Relaxed structures: Pm-3m TiRu(110) on Pm-3m BaSnO3(100)

4 cells of TiRu(110) on 3 of BaSnO3(100), with [001] along [011]; the film is strained by +0.9% and −4.8% in the plane and +0.8% along its normal. The learned potential PET-MAD placed the film on the substrate, for up to three pairs of terminations. DFT then relaxed up to 6 Å on each side of the interface, with the rest of the substrate held and the rest of the film rigid, and the same atoms of each slab alone.

The interface (15 Ba, 45 O, 24 Ru, 15 Sn and 24 Ti atoms), relaxed in r2SCAN+rVV10:
123
Lattice="4.1233 4.1233 0 -8.2465 4.1233 0 0 0 46.08" pbc="T T F"
O -2.065 2.06 7.099
O 2.059 2.06 7.099
O -2.065 6.183 7.099
Ba -8.245 4.122 7.223
Ba -4.122 4.122 7.223
Ba 0.001 4.122 7.223
Sn -2.063 2.059 9.138
Sn 2.06 2.059 9.138
Sn -2.063 6.183 9.138
O 0 2.06 9.159
O -6.184 4.122 9.16
O -2.061 4.122 9.16
O 2.062 4.122 9.16
O -4.123 6.183 9.159
O 0 6.183 9.159
O -2.063 2.062 11.209
O 2.061 2.062 11.209
Ba -4.126 4.12 11.238
Ba -0.002 4.12 11.238
Ba 4.121 4.12 11.238
O -2.063 6.185 11.209
O -4.123 2.062 13.272
Sn -2.062 2.062 13.272
O 0 2.062 13.272
Sn 2.062 2.062 13.272
O -6.185 4.123 13.272
O -2.062 4.123 13.272
O 2.062 4.123 13.272
O -4.123 6.185 13.272
Sn -2.062 6.185 13.272
Ba 0 0 15.334
O -2.062 2.062 15.334
O 2.062 2.062 15.334
Ba -4.123 4.123 15.334
Ba 0 4.123 15.334
O -2.062 6.185 15.334
O -4.123 2.062 17.395
Sn -2.062 2.062 17.395
O 0 2.062 17.395
Sn 2.062 2.062 17.395
O -6.185 4.123 17.395
O -2.062 4.123 17.395
O 2.062 4.123 17.395
O -4.123 6.185 17.395
Sn -2.062 6.185 17.395
Ba 0 0 19.457
O -2.062 2.062 19.457
O 2.062 2.062 19.457
Ba -4.123 4.123 19.457
Ba 0 4.123 19.457
O -2.062 6.185 19.457
O -4.153 2.079 21.484
Sn -2.072 2.072 21.54
O 0 2.062 21.542
O -6.168 4.094 21.483
O 2.061 4.124 21.542
O -2.079 4.154 21.483
Sn -6.175 6.175 21.54
O -4.094 6.169 21.484
Sn -2.062 6.186 21.481
Ba -0.099 4.222 23.478
Ba -4.026 8.15 23.477
O -2.289 2.292 23.551
O -5.957 5.957 23.551
Ba -4.123 4.124 23.701
O -2.062 6.187 23.817
O 0 2.063 24.868
O 2.06 4.124 24.863
Sn -1.847 1.846 25.567
Sn 1.847 2.279 25.565
O -1.965 3.977 25.923
O -6.28 4.274 25.925
O 0.146 6.081 25.923
Sn -2.062 6.187 25.859
O -4.27 6.295 25.924
Ti -1.591 3.7 27.801
Ti -6.659 4.554 27.803
Ti 0.425 5.71 27.801
Ti -4.551 6.67 27.801
Ru -1.021 1.027 28.113
Ru 1.019 3.104 28.112
Ru -4.124 4.127 28.303
Ru -2.063 6.189 28.396
Ti -0.002 2.067 30.142
Ti 2.06 4.128 30.142
Ru -2.568 2.569 30.25
Ru -5.682 5.687 30.249
Ti -5.14 3.113 30.308
Ru -0.507 4.632 30.285
Ti -3.11 5.143 30.308
Ru -3.62 7.747 30.285
Ru -1.037 1.04 32.436
Ru 1.034 3.092 32.436
Ti -1.528 3.597 32.4
Ti -6.722 4.659 32.4
Ti 0.529 5.655 32.401
Ti -4.656 6.724 32.401
Ru -4.125 4.128 32.478
Ru -2.063 6.19 32.481
Ti -0.002 2.067 34.621
Ru -2.579 2.582 34.588
Ti -5.156 3.098 34.621
Ti 2.059 4.129 34.621
Ru -0.517 4.643 34.588
Ti -3.095 5.16 34.621
Ru -5.671 5.674 34.588
Ru -3.61 7.736 34.588
Ru -1.03 1.036 36.775
Ru 1.031 3.098 36.775
Ti -1.546 3.615 36.842
Ru -4.123 4.128 36.775
Ti -6.7 4.646 36.842
Ti 0.515 5.677 36.842
Ru -2.061 6.19 36.775
Ti -4.639 6.708 36.842
Ru -2.574 2.58 38.817
Ru -0.512 4.641 38.817
Ru -5.666 5.672 38.817
Ru -3.604 7.734 38.817
Ti 0.005 2.071 39
Ti -5.149 3.102 39
Ti 2.066 4.133 39
Ti -3.088 5.164 39

The strained slab of Pm-3m TiRu(110) alone (24 Ru and 24 Ti atoms), relaxed in r2SCAN+rVV10:
48
Lattice="4.1233 4.1233 0 -8.2465 4.1233 0 0 0 24" pbc="T T F"
Ti -1.551 3.619 6.5
Ti -6.705 4.649 6.5
Ti 0.51 5.68 6.5
Ti -4.644 6.711 6.5
Ru -1.036 1.041 6.663
Ru 1.026 3.103 6.663
Ru -4.128 4.133 6.663
Ru -2.066 6.195 6.663
Ti -0.005 2.072 8.684
Ru -2.582 2.587 8.72
Ti -5.159 3.103 8.684
Ti 2.057 4.134 8.684
Ru -0.52 4.649 8.72
Ti -3.098 5.165 8.684
Ru -5.674 5.68 8.72
Ru -3.613 7.742 8.72
Ru -1.036 1.041 10.908
Ru 1.026 3.103 10.908
Ti -1.551 3.618 10.891
Ru -4.128 4.134 10.908
Ti -6.706 4.649 10.892
Ti 0.51 5.68 10.891
Ru -2.067 6.195 10.908
Ti -4.644 6.711 10.892
Ti -0.006 2.073 13.09
Ru -2.582 2.587 13.057
Ti -5.16 3.103 13.09
Ti 2.056 4.134 13.09
Ru -0.521 4.649 13.057
Ti -3.098 5.165 13.09
Ru -5.675 5.68 13.057
Ru -3.613 7.741 13.057
Ru -1.034 1.042 15.244
Ru 1.028 3.103 15.244
Ru -4.126 4.134 15.244
Ru -2.065 6.196 15.244
Ti -1.55 3.621 15.311
Ti -6.704 4.652 15.311
Ti 0.512 5.683 15.311
Ti -4.642 6.713 15.311
Ru -2.577 2.585 17.286
Ru -0.515 4.647 17.286
Ru -5.67 5.678 17.286
Ru -3.608 7.739 17.286
Ti 0.001 2.077 17.468
Ti -5.153 3.108 17.468
Ti 2.063 4.139 17.468
Ti -3.091 5.17 17.468
